Relaxed surfaces of Te5Zn4Al2 (I41/amd)

Miller indices refer to the conventional cell with roughly a = 4.3 Å, c = 66.0 Å. A slab's termination, or an adsorbate's site, needn't be the most stable one. Unless it was free, the lattice is the bulk crystal's, which may come from another functional.

A (001) slab (8 Al, 20 Te and 16 Zn atoms), relaxed in r2SCAN+rVV10 with the first 34 atoms held:
44
Lattice="6.1572 0 0 0 6.1572 0 0 0 47.3727" pbc="T T F"
Te 1.539 1.539 11.63
Te 4.618 4.618 11.63
Zn 0 0 13.129
Zn 3.079 3.079 13.129
Te 4.618 1.539 14.63
Te 1.539 4.618 14.63
Zn 3.079 0 16.13
Zn 0 3.079 16.13
Te 1.539 1.539 17.634
Te 4.618 4.618 17.634
Al 0 0 19.304
Al 3.079 3.079 19.304
Al 4.618 1.539 20.512
Al 1.539 4.618 20.512
Te 3.079 0 22.182
Te 0 3.079 22.182
Zn 1.539 1.539 23.686
Zn 4.618 4.618 23.686
Te 0 0 25.186
Te 3.079 3.079 25.186
Zn 4.618 1.539 26.687
Zn 1.539 4.618 26.687
Te 3.079 0 28.186
Te 0 3.079 28.186
Zn 1.539 1.539 29.685
Zn 4.618 4.618 29.685
Te 0 0 31.187
Te 3.079 3.079 31.187
Zn 4.618 1.539 32.686
Zn 1.539 4.618 32.686
Te 3.079 0 34.191
Te 0 3.079 34.191
Al 1.539 1.539 35.86
Al 4.618 4.618 35.86
Zn 0 0 8.455
Te 4.433 1.724 8.537
Te 1.724 4.433 8.537
Zn 3.079 0 10.103
Zn 0 3.079 10.103
Al 0 0 37.181
Al 3.079 3.079 37.181
Zn 0 3.079 37.89
Te 4.477 1.398 38.835
Te 1.68 4.759 38.835

A (001) slab (4 Al, 10 Te and 8 Zn atoms), relaxed in r2SCAN+rVV10:
22
Lattice="4.3538 0 0 0 4.3538 0 0 0 46.165" pbc="T T F"
Al 0 0 6.854
Te 2.177 0 8.782
Zn 2.177 2.177 10.287
Te 0 2.177 11.793
Zn 0 0 13.276
Te 2.177 0 14.793
Zn 2.177 2.177 16.275
Te 0 2.177 17.795
Zn 0 0 19.277
Te 2.177 0 20.802
Al 2.177 2.177 22.459
Al 0 2.177 23.706
Te 0 0 25.363
Zn 2.177 0 26.888
Te 2.177 2.177 28.37
Zn 0 2.177 29.89
Te 0 0 31.372
Zn 2.177 0 32.889
Te 2.177 2.177 34.372
Zn 0 2.177 35.878
Te 0 0 37.383
Al 2.177 0 39.311

A (101) slab (12 Al, 30 Te and 24 Zn atoms), relaxed in r2SCAN+rVV10:
66
Lattice="4.3538 0 0 -2.1769 33.1842 0 0 0 26.9949" pbc="T T F"
Te 2.177 10.391 7.037
Te 2.177 16.41 7.355
Te 2.177 22.369 7.637
Zn 0 11.509 7.882
Al 0 23.973 7.917
Zn 0 17.545 8.175
Te 0 30.177 8.237
Te 2.177 2.955 8.658
Zn 2.177 28.951 8.878
Al 2.177 8.686 9.104
Zn 0 1.723 9.325
Al 0 7.587 9.5
Zn 2.177 14.933 9.516
Te 0 13.415 9.61
Zn 2.177 20.948 9.823
Te 0 19.429 9.939
Al 0 25.24 10.125
Te 2.177 26.872 10.428
Zn 0 31.332 10.597
Te 2.177 32.822 10.854
Zn 2.177 4.117 11.006
Te 0 5.624 11.297
Te 2.177 10.238 11.443
Zn 0 11.735 11.673
Te 2.177 16.283 11.823
Zn 0 17.78 12.005
Te 2.177 22.265 12.16
Al 0 23.923 12.317
Te 0 29.711 12.727
Zn 2.177 28.206 12.754
Zn 0 1.009 13.123
Te 2.177 2.508 13.114
Al 0 7.225 13.521
Al 2.177 8.438 13.474
Te 0 13.156 13.881
Zn 2.177 14.655 13.871
Zn 2.177 20.642 14.241
Te 0 19.137 14.267
Al 0 24.925 14.678
Te 2.177 26.583 14.835
Zn 0 31.069 14.99
Te 2.177 32.565 15.172
Zn 2.177 3.929 15.322
Te 0 5.426 15.552
Te 2.177 10.04 15.698
Zn 0 11.547 15.989
Te 2.177 16.026 16.141
Zn 0 17.516 16.398
Te 2.177 21.976 16.567
Al 0 23.608 16.87
Te 0 29.419 17.056
Zn 2.177 27.9 17.172
Te 2.177 2.249 17.385
Zn 0 0.731 17.479
Al 2.177 8.077 17.495
Zn 2.177 13.941 17.67
Al 0 6.978 17.891
Zn 2.177 19.897 18.117
Te 0 12.709 18.337
Te 0 18.671 18.757
Zn 0 31.303 18.82
Zn 2.177 4.155 19.113
Al 0 24.875 19.078
Te 2.177 26.479 19.358
Te 2.177 32.438 19.64
Te 0 5.272 19.958

A (1 1 22) slab (20 Al, 50 Te and 40 Zn atoms), relaxed in r2SCAN+rVV10:
110
Lattice="6.1572 0 0 0 47.363 0 0 0 23.082" pbc="T T F"
Al 1.98 5.791 6.926
Al 5.716 29.473 6.926
Te 1.768 1.303 7.043
Te 5.928 24.985 7.043
Te 0.152 7.813 7.094
Te 0.068 12.154 7.076
Te 0.042 16.439 7.071
Te 6.122 20.734 7.101
Te 1.388 31.495 7.094
Te 1.472 35.836 7.076
Te 1.497 40.12 7.071
Te 1.574 44.415 7.101
Al 0.688 3.679 7.662
Al 0.852 27.361 7.662
Zn 1.305 10.009 7.775
Zn 1.283 14.298 7.807
Zn 1.227 18.592 7.815
Zn 0.235 33.69 7.775
Zn 0.256 37.979 7.807
Zn 0.312 42.273 7.815
Zn 1.099 22.911 7.858
Zn 0.44 46.593 7.858
Al 4.788 3.492 9.205
Al 2.908 27.174 9.205
Zn 4.942 7.827 9.323
Zn 4.86 12.132 9.32
Zn 4.836 16.431 9.315
Zn 4.741 20.74 9.324
Zn 2.754 31.508 9.323
Zn 2.836 35.814 9.32
Zn 2.861 40.113 9.315
Zn 2.956 44.422 9.324
Al 3.149 1.54 9.366
Te 3.287 5.74 9.373
Te 3.327 9.974 9.39
Te 3.3 14.282 9.417
Te 3.247 18.574 9.422
Al 4.547 25.222 9.366
Te 4.409 29.422 9.373
Te 4.369 33.656 9.39
Te 4.397 37.963 9.417
Te 4.449 42.255 9.422
Te 3.13 22.884 9.465
Te 4.566 46.566 9.465
Al 1.575 1.283 11.345
Al 6.122 24.965 11.345
Te 0.103 3.581 11.534
Zn 1.719 5.727 11.503
Zn 1.766 10.011 11.518
Te 0.189 12.144 11.541
Te 0.188 16.418 11.518
Te 0.103 20.707 11.548
Te 1.436 27.263 11.534
Zn 5.977 29.409 11.503
Zn 5.93 33.693 11.518
Te 1.35 35.826 11.541
Te 1.351 40.1 11.518
Te 1.436 44.388 11.548
Te 0.188 7.87 11.564
Zn 1.766 14.277 11.564
Zn 1.719 18.561 11.578
Te 1.351 31.551 11.564
Zn 5.93 37.958 11.564
Zn 5.977 42.243 11.578
Al 1.575 23.005 11.737
Al 6.122 46.686 11.737
Te 3.13 1.404 13.617
Te 4.566 25.086 13.617
Te 3.247 5.714 13.66
Te 3.3 10.006 13.665
Te 3.327 14.314 13.692
Te 3.287 18.548 13.709
Al 3.149 22.748 13.716
Te 4.449 29.396 13.66
Te 4.397 33.688 13.665
Te 4.369 37.995 13.692
Te 4.409 42.23 13.709
Al 4.547 46.429 13.716
Zn 4.741 3.548 13.758
Zn 4.836 7.857 13.767
Zn 4.86 12.156 13.762
Zn 4.942 16.462 13.759
Zn 2.956 27.23 13.758
Zn 2.861 31.538 13.767
Zn 2.836 35.837 13.762
Zn 2.754 40.143 13.759
Al 4.788 20.796 13.877
Al 2.908 44.477 13.877
Zn 1.099 1.377 15.224
Zn 0.44 25.058 15.224
Zn 1.227 5.696 15.267
Zn 1.283 9.991 15.275
Zn 1.305 14.279 15.307
Zn 0.312 29.378 15.267
Zn 0.256 33.672 15.275
Zn 0.235 37.961 15.307
Al 0.688 20.609 15.42
Al 0.852 44.29 15.42
Te 6.122 3.555 15.981
Te 0.042 7.849 16.011
Te 0.068 12.134 16.006
Te 0.152 16.475 15.988
Te 1.768 22.985 16.039
Te 1.574 27.236 15.981
Te 1.497 31.531 16.011
Te 1.472 35.815 16.006
Te 1.388 40.156 15.988
Te 5.928 46.666 16.039
Al 1.98 18.497 16.156
Al 5.716 42.178 16.156

A (100) slab (20 Al, 50 Te and 40 Zn atoms), relaxed in r2SCAN+rVV10 with the first 22 atoms held:
110
Lattice="4.3538 0 0 0 66.2255 0 0 0 22.9676" pbc="T T F"
Te 0 0 11.484
Zn 2.177 4.5 11.484
Te 0 6.005 11.484
Te 2.177 10.552 11.484
Zn 0 12.057 11.484
Te 2.177 16.556 11.484
Zn 0 18.055 11.484
Te 2.177 22.561 11.484
Al 0 24.231 11.484
Zn 2.177 28.613 11.484
Te 0 30.112 11.484
Zn 2.177 34.612 11.484
Te 0 36.113 11.484
Al 2.177 40.787 11.484
Al 0 41.995 11.484
Te 2.177 46.669 11.484
Zn 0 48.17 11.484
Te 2.177 52.67 11.484
Zn 0 54.169 11.484
Al 2.177 58.551 11.484
Te 0 60.221 11.484
Zn 2.177 64.726 11.484
Te 0 36.012 6.809
Te 2.177 46.77 6.809
Te 2.177 22.388 6.932
Te 0 30.238 6.929
Te 2.177 52.544 6.929
Te 0 60.394 6.932
Te 0 0.12 6.983
Te 0 6.169 7.027
Te 2.177 10.387 7.027
Te 2.177 16.437 6.983
Al 0 23.985 7.134
Al 2.177 58.797 7.134
Zn 2.177 29.055 7.614
Zn 2.177 34.872 7.58
Zn 0 47.91 7.58
Zn 0 53.727 7.614
Zn 2.177 4.982 7.736
Zn 0 11.574 7.736
Zn 0 17.627 7.699
Zn 2.177 65.155 7.699
Al 2.177 40.896 8.25
Al 0 41.886 8.25
Zn 0 37.275 9.092
Zn 2.177 45.506 9.092
Zn 0 1.453 9.245
Zn 2.177 15.103 9.245
Zn 2.177 21.114 9.227
Al 0 25.437 9.212
Zn 0 31.548 9.219
Zn 2.177 51.234 9.219
Al 2.177 57.345 9.212
Zn 0 61.668 9.227
Te 2.177 2.969 9.34
Al 0 7.634 9.291
Al 2.177 8.923 9.291
Te 0 13.588 9.34
Te 2.177 27.085 9.304
Te 0 55.697 9.304
Te 0 19.608 9.35
Te 2.177 33.019 9.364
Te 0 49.763 9.364
Te 2.177 63.174 9.35
Te 2.177 38.649 9.492
Te 0 44.133 9.492
Te 2.177 38.649 13.475
Te 0 44.133 13.475
Te 2.177 2.969 13.627
Te 0 13.588 13.627
Te 0 19.608 13.617
Te 2.177 33.019 13.603
Te 0 49.763 13.603
Te 2.177 63.174 13.617
Zn 0 1.453 13.722
Al 0 7.634 13.676
Al 2.177 8.923 13.676
Zn 2.177 15.103 13.722
Zn 2.177 21.114 13.741
Te 2.177 27.085 13.664
Zn 0 31.548 13.749
Zn 2.177 51.234 13.749
Te 0 55.697 13.664
Zn 0 61.668 13.741
Al 0 25.437 13.755
Al 2.177 57.345 13.755
Zn 0 37.275 13.876
Zn 2.177 45.506 13.876
Al 2.177 40.896 14.718
Al 0 41.886 14.718
Zn 2.177 4.982 15.232
Zn 0 11.574 15.232
Zn 0 17.627 15.269
Zn 2.177 65.155 15.269
Zn 2.177 29.055 15.353
Zn 2.177 34.872 15.387
Zn 0 47.91 15.387
Zn 0 53.727 15.353
Al 0 23.985 15.834
Al 2.177 58.797 15.834
Te 0 6.169 15.941
Te 2.177 10.387 15.941
Te 0 0.12 15.985
Te 2.177 16.437 15.985
Te 2.177 22.388 16.036
Te 0 30.238 16.038
Te 2.177 52.544 16.038
Te 0 60.394 16.036
Te 0 36.012 16.158
Te 2.177 46.77 16.158

A (103) slab (12 Al, 30 Te and 24 Zn atoms), relaxed in r2SCAN+rVV10 with the first 24 atoms held:
66
Lattice="4.3538 0 0 -2.1769 33.7506 0 0 0 26.9713" pbc="T T F"
Te 0 4.206 11.298
Zn 2.177 27.23 11.401
Te 0 28.701 11.692
Te 0 17.924 11.785
Zn 2.177 19.395 12.075
Te 2.177 8.667 12.178
Zn 0 10.144 12.469
Zn 2.177 33.115 12.562
Te 2.177 0.838 12.853
Al 0 23.694 12.923
Te 2.177 25.332 13.246
Te 2.177 14.559 13.34
Zn 0 16.029 13.63
Al 0 5.423 13.757
Al 2.177 6.608 13.991
Zn 0 29.753 14.118
Te 2.177 31.223 14.408
Te 2.177 20.45 14.502
Al 0 22.088 14.825
Te 0 11.193 14.895
Zn 2.177 12.667 15.186
Zn 2.177 1.887 15.279
Te 0 3.364 15.57
Zn 2.177 26.387 15.673
Te 0 29.66 7.312
Te 0 18.659 7.416
Te 2.177 9.499 7.762
Zn 2.177 28.345 7.822
Al 0 24.461 8.234
Zn 2.177 19.662 8.309
Te 2.177 1.835 8.459
Zn 0 10.505 8.745
Zn 0 0.518 8.938
Te 2.177 15.334 8.908
Te 2.177 26.066 9.028
Zn 0 16.759 9.296
Al 2.177 7.561 9.592
Al 0 6.42 9.842
Zn 0 30.541 9.768
Te 2.177 32.012 10.179
Te 2.177 21.349 10.306
Al 0 23.027 10.424
Te 0 12.104 10.742
Zn 2.177 13.65 10.805
Zn 2.177 2.684 10.938
Te 0 27.859 15.917
Te 0 17.187 16.027
Te 2.177 7.879 16.379
Zn 2.177 18.668 16.444
Zn 0 9.331 16.764
Zn 2.177 32.199 16.874
Te 0 33.711 17.063
Al 0 23.171 17.18
Zn 0 15.006 17.289
Te 2.177 13.688 17.721
Te 2.177 24.687 17.674
Zn 0 29.463 17.931
Al 2.177 5.731 17.959
Al 0 4.58 18.108
Al 0 21.151 18.706
Zn 2.177 11.331 18.848
Te 2.177 19.538 18.906
Te 2.177 30.49 18.868
Zn 2.177 1.631 19.013
Te 0 10.06 19.31
Te 0 2.648 19.969

A (102) slab (20 Al, 50 Te and 40 Zn atoms), relaxed in r2SCAN+rVV10 with the first 42 atoms held:
110
Lattice="4.3538 0 0 0 66.7955 0 0 0 25.0516" pbc="T T F"
Zn 2.177 33.749 10.642
Zn 2.177 50.448 10.642
Te 0 18.539 10.837
Te 0 35.238 10.837
Zn 2.177 3.326 11.033
Zn 2.177 20.025 11.033
Te 0 4.818 11.229
Te 0 54.915 11.229
Al 2.177 39.871 11.447
Al 2.177 56.57 11.447
Al 0 24.37 11.604
Al 0 41.069 11.604
Te 2.177 9.327 11.822
Te 2.177 26.025 11.822
Zn 0 10.819 12.018
Zn 0 60.915 12.018
Te 2.177 45.703 12.213
Te 2.177 62.402 12.213
Zn 0 30.493 12.409
Zn 0 47.191 12.409
Te 2.177 15.28 12.605
Te 2.177 31.979 12.605
Zn 0 0.067 12.8
Zn 0 16.766 12.8
Te 2.177 1.556 12.996
Te 2.177 51.653 12.996
Zn 0 36.44 13.191
Zn 0 53.139 13.191
Te 2.177 21.233 13.387
Te 2.177 37.932 13.387
Al 0 6.19 13.605
Al 0 22.889 13.605
Al 2.177 7.387 13.762
Al 2.177 57.484 13.762
Te 0 42.441 13.98
Te 0 59.139 13.98
Zn 2.177 27.234 14.176
Zn 2.177 43.933 14.176
Te 0 12.021 14.372
Te 0 28.72 14.372
Zn 2.177 13.51 14.567
Zn 2.177 63.607 14.567
Al 2.177 40.202 6.477
Te 2.177 9.844 7.342
Al 0 41.298 7.349
Te 2.177 26.701 7.414
Te 2.177 46.076 7.749
Al 0 25.134 7.763
Te 2.177 63.06 7.78
Te 2.177 15.724 8.076
Zn 0 10.911 8.232
Te 2.177 32.719 8.202
Zn 0 61.806 8.363
Te 2.177 52.044 8.523
Te 2.177 2.317 8.578
Zn 0 47.167 8.597
Zn 0 31.451 8.731
Zn 0 16.807 8.93
Te 2.177 21.61 8.931
Te 2.177 38.738 8.906
Zn 0 1.032 9.118
Al 2.177 57.922 9.208
Al 2.177 8.064 9.347
Al 0 23.151 9.32
Zn 0 53.146 9.33
Zn 0 37.458 9.51
Al 0 6.931 9.68
Te 0 42.927 9.683
Te 0 59.602 9.726
Zn 2.177 27.774 9.823
Zn 2.177 44.46 9.836
Te 0 12.649 10.114
Te 0 29.249 10.087
Zn 2.177 14.156 10.186
Zn 2.177 64.147 10.177
Te 0 48.952 10.469
Te 0 65.623 10.46
Te 0 48.429 14.735
Te 0 65.092 14.735
Zn 2.177 33.112 15.021
Zn 2.177 49.916 15.026
Te 0 18.011 15.122
Te 0 34.621 15.095
Zn 2.177 2.964 15.326
Zn 2.177 19.482 15.386
Te 0 54.442 15.479
Te 0 4.436 15.557
Al 0 40.378 15.627
Zn 0 9.787 15.678
Al 0 24.108 15.889
Al 2.177 39.242 15.889
Zn 0 60.911 15.888
Al 2.177 56.136 16.01
Zn 0 46.232 16.09
Te 2.177 8.536 16.213
Te 2.177 25.651 16.278
Zn 0 30.458 16.273
Zn 0 15.806 16.478
Zn 0 0.165 16.556
Te 2.177 44.948 16.62
Te 2.177 62.001 16.689
Zn 0 52.244 16.839
Te 2.177 14.543 17.006
Zn 0 36.378 16.968
Te 2.177 31.543 17.128
Te 2.177 1.243 17.372
Al 0 22.124 17.443
Te 2.177 50.978 17.423
Te 2.177 20.561 17.794
Te 2.177 37.431 17.872
